Relaxed crystal structures

SnSiO3 (P2/c), relaxed in HSE06:
{"group": "P2/c", "cell": {"a": 11.604, "b": 7.005, "c": 13.109, "beta": 121.51}, "sites": [["Sn", "4g", 0.1349, 0.4607, 0.1767], ["Sn", "4g", 0.2225, 0.1763, 0.8901], ["Sn", "4g", 0.4226, 0.1293, 0.328], ["Si", "4g", 0.1446, 0.0925, 0.5972], ["Si", "4g", 0.254, 0.3185, 0.451], ["Si", "4g", 0.4618, 0.3677, 0.8431], ["O", "2a", 0, 0, 0], ["O", "2f", 0.5, 0.7248, 0.25], ["O", "4g", 0.1294, 0.2262, 0.6931], ["O", "4g", 0.1553, 0.467, 0.3472], ["O", "4g", 0.1864, 0.242, 0.5253], ["O", "4g", 0.2527, 0.0734, 0.1641], ["O", "4g", 0.2855, 0.1362, 0.3922], ["O", "4g", 0.3579, 0.4545, 0.2833], ["O", "4g", 0.3936, 0.4347, 0.5412], ["O", "4g", 0.3984, 0.197, 0.8818]]}
